Relaxed structures from a DFT study of the ligand transfer F* + In(CH3)3 → CH3* + InF(CH3)2, which hands CH3 to a top La atom (originally bonded to 9 F) on LaF3(0001)

They can include metastable forms and reference structures, such as a clean host or a free molecule. Learned potentials proposed many of the starting structures, and made any amorphous part.

A slab (C3F81H9InLa27), relaxed in r2SCAN+rVV10 with the first 24 atoms held:
121
Lattice="12.3864 0 0 6.1932 10.727 0 0 0 27.5" pbc="T T F"
F 9.851 0.834 6.003
F 6.738 0.966 6.004
F 1.99 1.778 6.003
F 3.66 4.408 6.004
F 12.938 4.535 6
F 8.18 5.353 6.004
F 9.845 7.982 6
F 6.738 8.114 6.003
F 14.376 8.937 6
F 10.323 3.577 6.57
F 16.513 7.152 6.57
F 10.322 10.725 6.57
F 0 0 7.025
F 6.193 3.575 7.03
F 12.386 7.151 7.018
La 8.314 2.275 7.205
La 4.007 2.389 7.205
La 12.455 2.486 7.204
La 14.505 5.848 7.205
La 10.198 5.968 7.205
La 6.259 6.062 7.205
La 8.312 9.424 7.204
La 16.392 9.543 7.204
La 12.455 9.638 7.205
F 8.258 0 8.024
F 2.065 3.576 8.025
F 8.257 7.15 8.023
F 2.287 0.91 8.411
F 5.834 1.138 8.411
F 10.456 1.523 8.406
F 8.48 4.488 8.412
F 12.031 4.717 8.401
F 4.262 5.101 8.422
F 14.672 8.064 8.402
F 5.837 8.292 8.408
F 10.454 8.676 8.407
F 8.082 2.168 9.603
F 12.657 2.34 9.604
F 4.031 2.641 9.613
F 14.263 5.759 9.602
F 6.471 5.924 9.61
F 10.235 6.221 9.604
F 8.084 9.318 9.606
F 12.654 9.482 9.605
F 16.418 9.79 9.607
F 10.319 3.577 10.339
F 4.126 0.007 10.354
F 4.132 7.143 10.351
La 2.11 1.211 10.846
La 6.173 1.159 10.845
La 10.292 1.229 10.832
La 12.364 4.73 10.825
La 8.301 4.781 10.839
La 6.18 8.298 10.836
La 10.295 8.383 10.837
La 14.496 8.35 10.824
La 4.106 4.794 10.862
F 0 -0.001 10.993
F 6.199 3.581 10.982
F 12.386 7.155 11.008
F 14.444 3.587 11.264
F 8.261 7.155 11.269
F 14.45 10.725 11.263
F 4.189 2.119 12.08
F 12.106 2.487 12.056
F 8.483 2.59 12.055
F 10.369 5.667 12.053
F 5.917 6.047 12.075
F 14.685 6.155 12.05
F 16.57 9.223 12.061
F 12.097 9.646 12.059
F 8.488 9.737 12.061
F 10.239 0.891 13.243
F 12.655 4.887 13.248
F 6.497 1.291 13.251
F 1.84 1.416 13.255
F 4.049 4.481 13.303
F 8.042 4.989 13.274
F 10.263 8.055 13.264
F 6.5 8.406 13.261
F 14.213 8.516 13.251
F 4.126 0.029 13.69
F 10.329 3.564 13.661
F 4.139 7.137 13.704
La 14.515 6.031 14.435
La 4.104 2.281 14.528
La 8.37 2.413 14.461
La 12.299 2.453 14.465
La 10.31 5.829 14.459
La 6.145 6.06 14.491
La 16.489 9.423 14.458
La 8.371 9.582 14.463
La 12.287 9.612 14.46
F 6.194 3.602 14.834
F 12.37 7.156 14.832
F 18.571 10.724 14.78
F 14.455 10.714 14.95
F 14.435 3.604 14.962
F 8.278 7.156 14.972
F 2.509 0.87 15.663
F 5.722 0.903 15.655
F 10.351 1.766 15.663
F 8.814 4.409 15.669
F 11.865 4.486 15.667
F 4.107 5.393 15.714
F 14.946 8.026 15.666
F 5.657 8.107 15.673
F 10.344 8.976 15.68
H 7.145 5.128 17.112
H 4.955 2.363 17.282
H 3.186 2.684 17.261
H 6.576 6.797 17.451
C 4.133 2.896 17.767
C 6.528 5.753 17.767
In 4.468 5.046 17.949
H 15.295 7.287 18.217
H 14.257 5.849 18.312
C 15.21 6.282 18.63
H 7.012 5.7 18.745
H 4.034 2.44 18.755
H 15.187 6.354 19.718

A slab (C3F81H9InLa27), relaxed in r2SCAN+rVV10 with the first 24 atoms held:
121
Lattice="12.3864 0 0 6.1932 10.727 0 0 0 27.5" pbc="T T F"
F 9.851 0.834 6.003
F 6.738 0.966 6.004
F 1.99 1.778 6.003
F 3.66 4.408 6.004
F 12.938 4.535 6
F 8.18 5.353 6.004
F 9.845 7.982 6
F 6.738 8.114 6.003
F 14.376 8.937 6
F 10.323 3.577 6.57
F 16.513 7.152 6.57
F 10.322 10.725 6.57
F 0 0 7.025
F 6.193 3.575 7.03
F 12.386 7.151 7.018
La 8.314 2.275 7.205
La 4.007 2.389 7.205
La 12.455 2.486 7.204
La 14.505 5.848 7.205
La 10.198 5.968 7.205
La 6.259 6.062 7.205
La 8.312 9.424 7.204
La 16.392 9.543 7.204
La 12.455 9.638 7.205
F 8.259 0.001 8.021
F 2.065 3.574 8.022
F 8.255 7.152 8.022
F 2.286 0.905 8.409
F 5.84 1.142 8.412
F 10.456 1.526 8.41
F 8.478 4.483 8.412
F 12.029 4.718 8.41
F 4.265 5.102 8.407
F 14.67 8.062 8.404
F 5.838 8.295 8.414
F 10.457 8.673 8.409
F 8.089 2.163 9.61
F 12.656 2.335 9.603
F 4.028 2.639 9.603
F 14.278 5.744 9.598
F 6.466 5.92 9.611
F 10.213 6.216 9.604
F 8.085 9.32 9.615
F 12.664 9.499 9.603
F 16.413 9.793 9.611
F 4.131 7.152 10.346
F 4.131 -0.001 10.351
F 10.32 3.576 10.363
La 2.106 1.197 10.836
La 6.183 1.15 10.843
La 10.293 1.225 10.842
La 12.376 4.727 10.838
La 4.099 4.801 10.831
La 8.299 4.779 10.842
La 6.176 8.298 10.849
La 10.288 8.374 10.837
La 14.496 8.351 10.83
F 6.192 3.576 10.975
F 12.384 7.153 10.963
F 6.193 10.723 10.993
F 2.063 3.572 11.252
F 8.255 7.156 11.272
F 14.452 10.724 11.281
F 14.667 6.154 12.041
F 4.188 2.092 12.056
F 12.113 2.48 12.057
F 8.46 2.578 12.071
F 10.391 5.681 12.056
F 5.903 6.044 12.076
F 16.571 9.234 12.072
F 12.1 9.622 12.052
F 8.495 9.742 12.078
F 3.983 4.467 13.24
F 14.208 8.5 13.245
F 10.282 0.894 13.255
F 6.469 1.252 13.274
F 1.857 1.418 13.267
F 12.673 4.851 13.264
F 8.063 5.034 13.253
F 10.263 8.057 13.274
F 6.5 8.428 13.276
F 4.147 0.016 13.703
F 10.305 3.566 13.663
F 4.144 7.153 13.682
La 4.077 2.302 14.448
La 12.306 9.571 14.441
La 8.358 2.408 14.473
La 12.282 2.458 14.465
La 10.291 5.832 14.463
La 6.123 6.046 14.492
La 14.567 6.005 14.45
La 16.511 9.419 14.484
La 8.388 9.587 14.488
F 6.181 3.576 14.681
F 0.018 0.001 14.826
F 12.379 7.136 14.82
F 14.446 10.707 14.873
F 14.43 3.58 14.983
F 8.275 7.171 15
F 4.154 5.346 15.646
F 2.593 0.889 15.683
F 5.693 0.932 15.723
F 10.338 1.769 15.668
F 8.731 4.444 15.657
F 11.814 4.467 15.677
F 14.947 8.027 15.66
F 5.662 8.067 15.694
F 10.378 8.969 15.69
H 7.002 3.772 17.343
H 5.225 3.801 17.366
H 8.792 0.734 17.484
H 14.126 9.909 17.52
C 6.114 3.399 17.859
C 8.005 0.168 17.986
In 6.084 1.215 18.018
H 3.403 0.71 18.327
H 10.473 9.9 18.3
C 4.293 0.193 18.686
H 6.127 3.812 18.87
H 8.324 0.01 19.019
H 4.252 0.15 19.776

A slab (C3F81H9InLa27), relaxed in r2SCAN+rVV10 with the first 24 atoms held:
121
Lattice="12.3864 0 0 6.1932 10.727 0 0 0 27.5" pbc="T T F"
F 9.851 0.834 6.003
F 6.738 0.966 6.004
F 1.99 1.778 6.003
F 3.66 4.408 6.004
F 12.938 4.535 6
F 8.18 5.353 6.004
F 9.845 7.982 6
F 6.738 8.114 6.003
F 14.376 8.937 6
F 10.323 3.577 6.57
F 16.513 7.152 6.57
F 10.322 10.725 6.57
F 0 0 7.025
F 6.193 3.575 7.03
F 12.386 7.151 7.018
La 8.314 2.275 7.205
La 4.007 2.389 7.205
La 12.455 2.486 7.204
La 14.505 5.848 7.205
La 10.198 5.968 7.205
La 6.259 6.062 7.205
La 8.312 9.424 7.204
La 16.392 9.543 7.204
La 12.455 9.638 7.205
F 8.258 0.001 8.017
F 2.066 3.574 8.016
F 8.256 7.151 8.012
F 2.279 0.9 8.418
F 5.835 1.148 8.408
F 10.464 1.523 8.406
F 8.473 4.48 8.41
F 12.03 4.729 8.416
F 4.272 5.1 8.421
F 14.663 8.057 8.405
F 5.838 8.303 8.409
F 10.465 8.669 8.407
F 8.1 2.154 9.603
F 12.665 2.361 9.606
F 4.011 2.636 9.607
F 14.29 5.732 9.606
F 6.481 5.95 9.609
F 10.189 6.215 9.61
F 8.105 9.29 9.609
F 12.663 9.514 9.603
F 16.395 9.786 9.602
F 4.124 0.003 10.364
F 10.327 3.579 10.364
F 4.129 7.148 10.363
La 6.181 1.151 10.831
La 10.292 1.224 10.831
La 8.305 4.784 10.833
La 6.183 8.295 10.831
La 10.285 8.377 10.832
La 14.493 8.354 10.831
La 2.106 1.216 10.853
F 6.195 3.582 10.927
La 12.385 4.721 10.853
La 4.089 4.793 10.855
F 12.381 7.151 10.929
F 6.197 10.724 10.925
F 8.257 0.001 11.279
F 2.064 3.577 11.268
F 8.258 7.152 11.29
F 4.216 2.114 12.062
F 12.108 2.444 12.062
F 8.453 2.601 12.056
F 10.425 5.673 12.069
F 5.893 6.014 12.068
F 14.643 6.172 12.062
F 16.605 9.259 12.055
F 12.101 9.597 12.055
F 8.455 9.769 12.068
F 10.227 0.905 13.241
F 6.489 1.256 13.242
F 14.248 8.568 13.242
F 1.887 1.504 13.295
F 3.948 4.46 13.296
F 12.742 4.769 13.296
F 8.071 5.044 13.256
F 10.18 8.044 13.256
F 6.526 8.37 13.257
F 10.305 3.565 13.665
F 16.517 7.173 13.665
F 10.339 10.718 13.665
La 4.133 2.243 14.49
La 8.345 2.409 14.456
La 12.264 2.452 14.49
La 10.264 5.836 14.466
La 14.573 6.034 14.489
La 6.118 6.075 14.466
La 16.495 9.448 14.457
La 8.394 9.546 14.465
La 12.319 9.597 14.456
F 0.023 -0.001 14.735
F 6.185 3.597 14.736
F 12.375 7.134 14.739
F 8.258 0 14.956
F 8.259 7.152 15.055
F 2.066 3.577 15.151
F 10.303 1.734 15.65
F 2.617 0.798 15.677
F 5.731 0.903 15.65
F 8.726 4.422 15.672
F 11.768 4.484 15.678
F 4.196 5.447 15.677
F 5.662 8.114 15.673
F 14.935 8.088 15.651
F 10.389 8.923 15.673
H 12.982 1.248 17.095
H 4.815 3.467 17.092
H 13.174 6.016 17.093
H 4.248 1.81 17.495
H 11.83 2.568 17.495
In 2.065 3.577 17.532
H 14.892 6.35 17.499
C 12.815 2.145 17.698
C 4.122 2.874 17.697
C 14.032 5.71 17.699
H 12.798 1.795 18.734
H 4.436 3.036 18.732
H 13.733 5.9 18.733

A slab (CF80H3La27), relaxed in r2SCAN+rVV10 with the first 24 atoms held:
111
Lattice="12.3864 0 0 6.1932 10.727 0 0 0 27.5" pbc="T T F"
F 9.851 0.834 6.003
F 6.738 0.966 6.004
F 1.99 1.778 6.003
F 3.66 4.408 6.004
F 12.938 4.535 6
F 8.18 5.353 6.004
F 9.845 7.982 6
F 6.738 8.114 6.003
F 14.376 8.937 6
F 10.323 3.577 6.57
F 16.513 7.152 6.57
F 10.322 10.725 6.57
F 0 0 7.025
F 6.193 3.575 7.03
F 12.386 7.151 7.018
La 8.314 2.275 7.205
La 4.007 2.389 7.205
La 12.455 2.486 7.204
La 14.505 5.848 7.205
La 10.198 5.968 7.205
La 6.259 6.062 7.205
La 8.312 9.424 7.204
La 16.392 9.543 7.204
La 12.455 9.638 7.205
F 8.256 -0.001 8.004
F 14.45 3.577 8.006
F 8.259 7.151 8.006
F 2.262 0.895 8.407
F 5.835 1.16 8.424
F 10.479 1.513 8.409
F 8.468 4.47 8.42
F 12.026 4.736 8.413
F 4.28 5.098 8.418
F 14.656 8.047 8.411
F 5.837 8.32 8.409
F 10.477 8.666 8.412
F 8.138 2.111 9.606
F 12.667 2.404 9.608
F 3.954 2.626 9.601
F 14.305 5.716 9.61
F 6.49 5.989 9.601
F 10.181 6.204 9.612
F 8.135 9.278 9.61
F 12.673 9.534 9.611
F 16.35 9.772 9.608
F 4.131 0.008 10.387
F 10.312 3.57 10.409
F 4.135 7.146 10.394
La 6.201 1.149 10.848
La 2.102 1.219 10.829
La 10.281 1.206 10.833
F 6.191 3.575 10.769
La 12.378 4.72 10.841
La 4.086 4.783 10.84
La 8.29 4.794 10.843
La 6.2 8.293 10.829
La 10.286 8.376 10.839
La 14.497 8.359 10.839
F 6.194 10.722 10.804
F 12.387 7.155 10.883
F 14.444 3.584 11.277
F 8.271 7.152 11.281
F 14.443 10.717 11.296
F 4.286 2.147 12.056
F 12.098 2.375 12.075
F 8.349 2.62 12.068
F 10.452 5.692 12.076
F 5.924 5.935 12.058
F 14.623 6.199 12.072
F 16.663 9.279 12.071
F 12.08 9.584 12.071
F 8.418 9.794 12.08
F 10.036 0.882 13.227
F 1.95 1.598 13.221
F 6.607 8.248 13.224
F 6.48 1.175 13.339
F 3.94 4.485 13.273
F 12.743 4.748 13.274
F 8.121 5.076 13.275
F 10.144 8.048 13.276
F 14.285 8.646 13.269
F 4.098 0.004 13.715
F 10.342 3.544 13.67
F 4.149 7.174 13.669
La 4.08 2.265 14.463
La 8.393 2.383 14.465
La 12.37 2.475 14.48
La 10.289 5.82 14.476
La 14.593 5.987 14.474
La 6.134 6.066 14.461
La 8.349 9.505 14.484
La 16.441 9.454 14.472
La 12.278 9.625 14.478
F 18.57 10.719 14.48
F 6.199 3.586 14.64
F 12.39 7.138 14.715
F 2.095 3.606 15.116
F 8.275 7.112 15.115
F 14.416 10.725 15.103
F 2.371 0.862 15.622
F 10.435 1.678 15.633
F 5.724 8.195 15.628
F 8.769 4.367 15.688
F 11.838 4.497 15.69
F 4.225 5.407 15.686
F 14.955 7.992 15.689
F 10.354 8.93 15.7
C 5.58 0.956 16.306
H 6.094 1.897 16.571
H 4.616 0.994 16.842
H 6.137 0.203 16.888
